Relaxed structures: P4/mbm V3B2(100) on Pbca PdSe2(001)

2 cells of V3B2(100) on 1 of PdSe2(001), with [010] along [100]; the film is strained by +1.4% and −1.7% in the plane and +0.3% along its normal. The learned potential PET-MAD placed the film on the substrate, for up to three pairs of terminations. DFT then relaxed up to 6 Å on each side of the interface, with the rest of the substrate held and the rest of the film rigid, and the same atoms of each slab alone.

The interface (16 B, 12 Pd, 24 Se and 24 V atoms), relaxed in r2SCAN+rVV10:
76
Lattice="5.7768 0 0 0 5.9009 0 0 0 46.08" pbc="T T F"
Se 3.528 2.279 6.907
Se 5.144 5.23 6.907
Pd 2.916 0.036 7.692
Pd 5.754 2.988 7.696
Se 0.643 0.716 8.351
Se 2.252 3.667 8.352
Se 3.531 0.692 10.718
Se 5.135 3.641 10.719
Pd 0 0 11.423
Pd 2.888 2.95 11.423
Se 0.646 2.25 12.145
Se 2.242 5.2 12.145
Se 3.534 2.25 14.573
Se 5.131 5.2 14.573
Pd 2.888 0 15.295
Pd 0 2.95 15.295
Se 0.646 0.701 16.017
Se 2.242 3.651 16.017
Se 3.534 0.701 18.446
Se 5.131 3.651 18.446
Pd 0 0 19.168
Pd 2.888 2.95 19.168
Se 0.646 2.25 19.89
Se 2.242 5.2 19.89
Se 3.534 2.25 22.318
Se 5.131 5.2 22.318
Pd 2.888 0 23.04
Pd 0 2.95 23.04
Se 0.701 0.751 23.707
Se 1.958 3.92 24.186
Pd 3.696 2.44 24.821
Pd 0.569 5.271 25.762
Se 4.601 0.68 26.844
Se 4.854 3.538 26.792
Se 1.953 2.108 27.98
Se 1.969 5.057 28.005
V 5.217 5.081 28.65
V 5.351 2.122 28.717
B 3.162 2.117 29.602
B 3.182 5.065 29.635
V 1.428 0.641 29.918
V 1.423 3.587 29.917
V 4.364 0.643 30.692
V 4.367 3.585 30.689
B 0.217 2.115 31.047
B 0.217 5.067 31.043
V 2.468 2.115 31.716
V 2.468 5.064 31.715
B 4.723 2.116 32.337
B 4.727 5.066 32.334
V 0.606 0.641 32.721
V 0.608 3.59 32.721
V 3.507 0.64 33.528
V 3.507 3.591 33.528
B 1.834 2.116 33.916
B 1.835 5.066 33.914
V 5.369 2.115 34.557
V 5.369 5.065 34.557
B 3.12 2.117 35.176
B 3.12 5.067 35.176
V 1.44 0.641 35.574
V 1.44 3.591 35.574
V 4.353 0.641 36.359
V 4.353 3.591 36.359
B 0.23 2.116 36.816
B 0.23 5.067 36.816
V 2.475 2.114 37.355
V 2.475 5.065 37.355
B 4.676 2.114 38.041
B 4.676 5.065 38.041
V 0.581 0.641 38.471
V 0.581 3.592 38.471
V 3.385 0.64 39.155
V 3.385 3.59 39.155
B 1.883 2.115 39.392
B 1.883 5.065 39.392

The strained slab of P4/mbm V3B2(100) alone (16 B and 24 V atoms), relaxed in r2SCAN+rVV10:
40
Lattice="5.7768 0 0 0 5.9009 0 0 0 24" pbc="T T F"
V 5.5 2.106 6.758
V 5.5 5.057 6.758
B 3.37 2.107 7.427
B 3.37 5.058 7.427
V 1.719 0.632 7.721
V 1.719 3.582 7.721
V 4.62 0.632 8.494
V 4.62 3.582 8.494
B 0.492 2.107 8.882
B 0.492 5.057 8.882
V 2.703 2.107 9.546
V 2.703 5.058 9.546
B 4.973 2.107 10.177
B 4.973 5.058 10.177
V 0.857 0.632 10.564
V 0.857 3.582 10.564
V 3.756 0.632 11.359
V 3.756 3.582 11.359
B 2.085 2.107 11.754
B 2.085 5.058 11.754
V 5.619 2.106 12.395
V 5.619 5.057 12.395
B 3.37 2.108 13.014
B 3.37 5.059 13.014
V 1.69 0.632 13.412
V 1.69 3.583 13.412
V 4.603 0.632 14.197
V 4.603 3.583 14.197
B 0.48 2.108 14.653
B 0.48 5.058 14.653
V 2.725 2.106 15.193
V 2.725 5.056 15.193
B 4.926 2.106 15.879
B 4.926 5.056 15.879
V 0.831 0.633 16.309
V 0.831 3.583 16.309
V 3.635 0.631 16.993
V 3.635 3.582 16.993
B 2.134 2.107 17.23
B 2.134 5.057 17.23

The interface (16 B, 12 Pd, 24 Se and 24 V atoms), relaxed in r2SCAN+rVV10:
76
Lattice="5.7768 0 0 0 5.9009 0 0 0 46.08" pbc="T T F"
Se 3.528 2.279 6.934
Se 5.144 5.23 6.935
Pd 2.916 0.036 7.72
Pd 5.754 2.988 7.724
Se 0.643 0.716 8.378
Se 2.252 3.667 8.379
Se 3.531 0.692 10.745
Se 5.135 3.641 10.746
Pd 0 0 11.45
Pd 2.888 2.95 11.45
Se 0.646 2.25 12.172
Se 2.242 5.2 12.172
Se 3.534 2.25 14.601
Se 5.131 5.2 14.601
Pd 2.888 0 15.323
Pd 0 2.95 15.323
Se 0.646 0.701 16.044
Se 2.242 3.651 16.044
Se 3.534 0.701 18.473
Se 5.131 3.651 18.473
Pd 0 0 19.195
Pd 2.888 2.95 19.195
Se 0.646 2.25 19.917
Se 2.242 5.2 19.917
Se 3.534 2.25 22.346
Se 5.131 5.2 22.346
Pd 2.888 0 23.067
Pd 0 2.95 23.067
Se 0.664 0.69 23.784
Se 2.234 3.649 23.785
Se 4.997 3.657 25.837
Se 3.72 0.651 26.018
Pd 0.081 5.681 26.841
Pd 3.209 2.698 27.262
Se 0.811 2.051 27.428
Se 2.187 4.862 27.888
V 4.907 1.228 28.991
V 4.921 4.188 28.957
B 3.426 2.702 29.444
B 3.361 5.671 29.402
V 1.1 2.748 29.792
V 1.06 5.68 29.837
B 4.69 2.72 30.602
B 4.654 5.653 30.586
V 2.949 1.234 30.955
V 2.974 4.189 30.976
V 0.085 1.249 31.738
V 0.092 4.194 31.729
B 1.733 2.72 32.119
B 1.726 5.67 32.117
V 3.991 2.716 32.783
V 3.988 5.668 32.778
B 0.458 2.72 33.389
B 0.456 5.671 33.392
V 2.124 1.247 33.776
V 2.126 4.196 33.78
V 5.017 1.246 34.604
V 5.017 4.197 34.604
B 3.353 2.722 34.99
B 3.353 5.673 34.99
V 1.105 2.721 35.6
V 1.105 5.672 35.6
B 4.626 2.723 36.269
B 4.626 5.673 36.269
V 2.98 1.247 36.638
V 2.98 4.197 36.638
V 0.075 1.248 37.425
V 0.075 4.198 37.425
B 1.797 2.722 37.792
B 1.797 5.673 37.792
V 4.009 2.717 38.579
V 4.009 5.668 38.579
B 0.531 2.721 38.97
B 0.531 5.672 38.97
V 2.001 1.245 39.352
V 2.001 4.195 39.352

The strained slab of P4/mbm V3B2(100) alone (16 B and 24 V atoms), relaxed in r2SCAN+rVV10:
40
Lattice="5.7768 0 0 0 5.9009 0 0 0 24" pbc="T T F"
V 4.996 1.479 6.832
V 4.996 4.43 6.832
B 3.513 0.004 7.208
B 3.513 2.955 7.208
V 1.17 0.004 7.613
V 1.17 2.955 7.613
B 4.764 0.004 8.409
B 4.764 2.955 8.409
V 3.018 1.479 8.745
V 3.018 4.43 8.745
V 0.163 1.479 9.548
V 0.163 4.43 9.548
B 1.803 0.004 9.918
B 1.803 2.955 9.918
V 4.06 0.004 10.576
V 4.06 2.955 10.576
B 0.533 0.004 11.197
B 0.533 2.955 11.197
V 2.203 1.48 11.581
V 2.203 4.43 11.581
V 5.088 1.479 12.408
V 5.088 4.43 12.408
B 3.424 0.005 12.794
B 3.424 2.955 12.794
V 1.177 0.004 13.404
V 1.177 2.954 13.404
B 4.697 0.005 14.073
B 4.697 2.956 14.073
V 3.051 1.48 14.442
V 3.051 4.43 14.442
V 0.146 1.481 15.229
V 0.146 4.431 15.229
B 1.868 0.005 15.596
B 1.868 2.955 15.596
V 4.08 0 16.384
V 4.08 2.95 16.384
B 0.603 0.004 16.774
B 0.603 2.954 16.774
V 2.072 1.477 17.156
V 2.072 4.428 17.156

The interface (16 B, 12 Pd, 24 Se and 24 V atoms), relaxed in r2SCAN+rVV10:
76
Lattice="5.7768 0 0 0 5.9009 0 0 0 46.08" pbc="T T F"
Se 3.528 2.279 6.721
Se 5.144 5.23 6.722
Pd 2.916 0.036 7.506
Pd 5.754 2.988 7.511
Se 0.643 0.716 8.165
Se 2.252 3.667 8.166
Se 3.531 0.692 10.532
Se 5.135 3.641 10.533
Pd 0 0 11.237
Pd 2.888 2.95 11.237
Se 0.646 2.25 11.959
Se 2.242 5.2 11.959
Se 3.534 2.25 14.388
Se 5.131 5.2 14.388
Pd 2.888 0 15.11
Pd 0 2.95 15.11
Se 0.646 0.701 15.831
Se 2.242 3.651 15.831
Se 3.534 0.701 18.26
Se 5.131 3.651 18.26
Pd 0 0 18.982
Pd 2.888 2.95 18.982
Se 0.646 2.25 19.704
Se 2.242 5.2 19.704
Se 3.534 2.25 22.133
Se 5.131 5.2 22.133
Pd 2.888 0 22.855
Pd 0 2.95 22.855
Se 0.663 0.672 23.567
Se 2.262 3.662 23.574
Se 5.351 3.197 25.542
Se 3.933 1.353 25.943
Pd 2.227 2.934 26.961
Se 1.755 5.606 27.156
Pd 5.094 0.015 27.905
Se 5.421 2.989 28.258
B 3.102 5.852 28.819
B 2.989 2.9 28.889
V 1.427 1.434 29.18
V 1.397 4.383 29.243
V 4.318 1.443 30.006
V 4.319 4.38 30.019
B 0.209 5.862 30.388
B 0.229 2.897 30.47
V 2.446 2.895 31.016
V 2.447 5.862 30.982
B 4.688 2.907 31.645
B 4.69 5.862 31.624
V 0.579 1.422 32.046
V 0.577 4.386 32.046
V 3.48 1.431 32.833
V 3.478 4.384 32.833
B 1.81 2.905 33.23
B 1.815 5.855 33.222
V 5.329 2.906 33.858
V 5.33 5.856 33.856
B 3.087 2.906 34.495
B 3.087 5.857 34.495
V 1.419 1.43 34.88
V 1.419 4.381 34.88
V 4.309 1.43 35.683
V 4.309 4.381 35.683
B 0.192 2.906 36.079
B 0.192 5.856 36.079
V 2.456 2.904 36.7
V 2.456 5.854 36.7
B 4.659 2.904 37.38
B 4.659 5.855 37.38
V 0.535 1.428 37.751
V 0.535 4.379 37.751
V 3.434 1.428 38.517
V 3.434 4.378 38.517
B 1.82 2.904 38.799
B 1.82 5.855 38.799
V 5.537 2.9 39.485
V 5.537 5.851 39.485

The strained slab of P4/mbm V3B2(100) alone (16 B and 24 V atoms), relaxed in r2SCAN+rVV10:
40
Lattice="5.7768 0 0 0 5.9009 0 0 0 24" pbc="T T F"
B 3.19 2.862 6.737
B 3.19 5.812 6.737
V 1.679 1.387 7.007
V 1.679 4.337 7.007
V 4.459 1.387 7.67
V 4.459 4.337 7.67
B 0.368 2.862 8.11
B 0.368 5.812 8.11
V 2.555 2.862 8.792
V 2.555 5.812 8.792
B 4.824 2.862 9.333
B 4.824 5.812 9.333
V 0.688 1.387 9.796
V 0.688 4.337 9.796
V 3.613 1.387 10.568
V 3.613 4.337 10.568
B 1.925 2.862 10.982
B 1.925 5.812 10.982
V 5.446 2.862 11.601
V 5.446 5.812 11.601
B 3.209 2.862 12.24
B 3.209 5.813 12.24
V 1.541 1.387 12.624
V 1.541 4.337 12.624
V 4.431 1.387 13.427
V 4.431 4.337 13.427
B 0.314 2.862 13.823
B 0.314 5.812 13.823
V 2.578 2.86 14.444
V 2.578 5.81 14.444
B 4.781 2.861 15.124
B 4.781 5.811 15.124
V 0.657 1.385 15.495
V 0.657 4.335 15.495
V 3.556 1.384 16.262
V 3.556 4.334 16.262
B 1.942 2.86 16.543
B 1.942 5.811 16.543
V 5.659 2.856 17.23
V 5.659 5.807 17.23
